Relaxed crystal structures

TaNb6In (Pm-3), relaxed in r2SCAN:
{"group": "Pm-3", "cell": {"a": 5.289}, "sites": [["Ta", "1a", 0, 0, 0], ["Nb", "6f", 0.2433, 0, 0.5], ["In", "1b", 0.5, 0.5, 0.5]]}

Nb6AlSn (Pm-3), relaxed in r2SCAN:
{"group": "Pm-3", "cell": {"a": 5.245}, "sites": [["Nb", "6f", 0.2416, 0, 0.5], ["Al", "1a", 0, 0, 0], ["Sn", "1b", 0.5, 0.5, 0.5]]}

TaNb6Sb (Pm-3), relaxed in r2SCAN:
{"group": "Pm-3", "cell": {"a": 5.283}, "sites": [["Ta", "1a", 0, 0, 0], ["Nb", "6f", 0.2433, 0, 0.5], ["Sb", "1b", 0.5, 0.5, 0.5]]}

TaNb6Sb (Pm-3), relaxed in PBEsol:
{"group": "Pm-3", "cell": {"a": 5.236}, "sites": [["Ta", "1a", 0, 0, 0], ["Nb", "6f", 0.2443, 0, 0.5], ["Sb", "1b", 0.5, 0.5, 0.5]]}

Nb3Sb (Pm-3n), relaxed in PBEsol:
{"group": "Pm-3n", "cell": {"a": 5.237}, "sites": [["Sb", "2a", 0, 0, 0], ["Nb", "6c", 0.25, 0, 0.5]]}

Nb6InAl (Pm-3), relaxed in r2SCAN:
{"group": "Pm-3", "cell": {"a": 5.246}, "sites": [["Nb", "6f", 0.2591, 0, 0.5], ["In", "1a", 0, 0, 0], ["Al", "1b", 0.5, 0.5, 0.5]]}

Nb6IrAu (Pm-3), relaxed in r2SCAN:
{"group": "Pm-3", "cell": {"a": 5.18}, "sites": [["Nb", "6f", 0.2453, 0, 0.5], ["Ir", "1a", 0, 0, 0], ["Au", "1b", 0.5, 0.5, 0.5]]}

Nb6AuSb (Pm-3), relaxed in r2SCAN:
{"group": "Pm-3", "cell": {"a": 5.253}, "sites": [["Au", "1a", 0, 0, 0], ["Nb", "6f", 0.2493, 0, 0.5], ["Sb", "1b", 0.5, 0.5, 0.5]]}

TaNb6Au (Pm-3), relaxed in r2SCAN:
{"group": "Pm-3", "cell": {"a": 5.251}, "sites": [["Ta", "1a", 0, 0, 0], ["Nb", "6f", 0.2476, 0, 0.5], ["Au", "1b", 0.5, 0.5, 0.5]]}
